Relaxed structures from a DFT study of interstitial Si in SiC (P63mc)

They can include metastable forms and reference structures, such as a clean host or a free molecule. Learned potentials proposed many of the starting structures, and made any amorphous part.

A periodic cell (C80Si81, charge -2), relaxed in HSE06:
161
Lattice="-6.1558 10.6622 0 7.6948 -2.6655 -10.0772 -12.3116 -5.3311 0" pbc="T T T"
Si 4.622 -2.657 -10.071
Si 1.594 -2.546 -10.071
Si 3.078 0.045 -10.076
Si 6.1 0.002 -10.074
Si -7.766 2.543 -10.072
Si -2.987 5.345 -10.065
Si 0.028 5.321 -10.074
Si 3.063 5.285 -10.075
Si -1.387 -2.803 -10.033
Si 0.463 -4.545 -9.558
C -6.171 -5.332 -8.186
C -3.131 -5.303 -8.197
C -7.689 -2.654 -8.192
C -4.617 -2.662 -8.19
C 4.631 -2.66 -8.182
C -9.237 -0.015 -8.187
C -6.145 0.002 -8.189
C -3.08 0.007 -8.191
C -0.007 -0.002 -8.195
C 3.083 0.03 -8.186
C -7.698 2.601 -8.189
C -10.772 2.662 -8.195
C -4.622 2.688 -8.188
C -1.544 2.671 -8.192
C 1.532 2.662 -8.188
C -3.031 5.34 -8.165
C 0.018 5.329 -8.184
C -1.549 -2.658 -8.137
C 1.597 -2.603 -8.146
Si -7.648 4.468 -7.785
C -5.986 5.414 -7.844
Si -4.619 -6.217 -7.558
Si -6.151 -3.55 -7.564
Si -7.685 -0.881 -7.56
Si -4.612 -0.89 -7.563
Si -1.555 -0.89 -7.556
Si 4.611 -0.883 -7.558
Si -9.233 1.769 -7.557
Si -6.154 1.778 -7.556
Si -3.087 1.779 -7.566
Si -0.013 1.77 -7.572
Si 3.086 1.794 -7.56
Si 1.543 4.437 -7.557
Si 0.009 7.109 -7.556
Si -3.082 -3.549 -7.55
Si 0.023 -3.464 -7.46
Si 1.553 -0.854 -7.547
Si -4.539 4.438 -7.462
Si -1.513 4.446 -7.545
Si -3.058 7.127 -7.533
C -7.698 -6.22 -5.666
C -6.153 -3.554 -5.668
C -3.075 -3.554 -5.654
C -9.228 -3.546 -5.668
C -10.767 -0.892 -5.669
C -7.686 -0.884 -5.667
C -4.617 -0.889 -5.666
C -1.55 -0.882 -5.658
C 1.531 -0.873 -5.661
C -12.309 1.774 -5.659
C -9.236 1.783 -5.673
C -6.147 1.784 -5.661
C -3.081 1.773 -5.665
C -0.017 1.77 -5.686
C -10.769 4.432 -5.671
C -1.521 4.442 -5.65
C -7.687 4.451 -5.729
C -4.561 4.421 -5.586
C -3.075 7.109 -5.639
C -6.153 7.167 -5.58
Si -6.143 -5.337 -5.059
Si -9.227 0.013 -5.057
Si 3.067 0.002 -5.056
Si -7.692 2.699 -5.074
Si 1.52 2.652 -5.073
Si -9.209 5.318 -5.066
Si -6.153 5.336 -5.08
Si -7.685 -2.66 -5.03
Si -4.611 -2.668 -5.039
Si -1.546 -2.652 -5.013
Si -12.298 -0.002 -5.029
Si -6.15 0.008 -5.039
Si -3.083 0 -5.037
Si -0.015 -0.001 -5.044
Si -13.846 2.667 -5.031
Si -10.768 2.662 -5.034
Si -4.608 2.658 -5.013
Si -1.545 2.661 -5.042
Si -3.055 5.331 -5.004
Si -4.613 8.015 -5.011
C -9.264 -5.353 -3.19
C -10.82 -2.701 -3.216
C -4.616 -2.663 -3.153
C -9.227 0.013 -3.192
C -6.151 0.005 -3.155
C -0.026 -0.015 -3.162
C -7.698 2.674 -3.176
C -1.557 2.659 -3.156
C -12.296 5.32 -3.186
C -9.235 5.328 -3.16
C -6.158 5.33 -3.161
C -7.7 -2.67 -3.128
C -12.301 -0.005 -3.142
C -3.088 -0.002 -3.144
C -13.844 2.666 -3.144
C -10.771 2.655 -3.146
C -4.622 2.663 -3.134
C -3.064 5.339 -3.124
C -7.707 7.996 -3.131
C -4.615 7.994 -3.134
Si -7.708 -4.502 -2.586
Si -9.31 -1.771 -2.607
Si -10.799 -4.462 -2.549
Si -12.328 -1.787 -2.52
Si -6.142 -1.765 -2.493
Si -3.079 -1.778 -2.503
Si -13.835 0.891 -2.502
Si -10.753 0.873 -2.489
Si -7.692 0.898 -2.54
Si -4.617 0.897 -2.503
Si -1.551 0.885 -2.517
Si -15.393 3.54 -2.511
Si -12.303 3.554 -2.513
Si -9.234 3.553 -2.527
Si -6.166 3.557 -2.526
Si -3.085 3.557 -2.511
Si -10.775 6.223 -2.531
Si -7.698 6.212 -2.524
Si -4.624 6.213 -2.518
Si -6.161 8.875 -2.515
C -9.595 -1.741 -0.84
C -13.927 5.923 -0.781
C -10.834 -4.492 -0.664
C -5.859 -1.613 -0.653
C -7.667 0.927 -0.664
C -12.427 -1.779 -0.635
C -13.835 0.892 -0.616
C -10.726 0.86 -0.603
C -1.55 0.89 -0.623
C -4.563 0.967 -0.617
C -15.426 3.459 -0.628
C -12.296 3.547 -0.618
C -9.244 3.559 -0.629
C -6.172 3.556 -0.626
C -3.1 3.582 -0.622
C -10.788 6.238 -0.63
C -7.704 6.212 -0.624
C -4.635 6.191 -0.623
C -9.163 8.891 -0.612
C -6.146 8.863 -0.622
Si -8.594 -3.214 -0.184
Si -10.923 -2.682 -0.011
Si -15.382 0.013 -0.003
Si -12.288 -0.006 -0.006
Si -10.765 2.632 -0.006
Si -13.843 2.661 -0.001
Si -7.71 2.668 -0.014
Si -12.336 5.339 -0.012
Si -9.252 5.33 -0.006
Si -6.17 5.318 -0.002
Si -6.182 10.639 -0.009
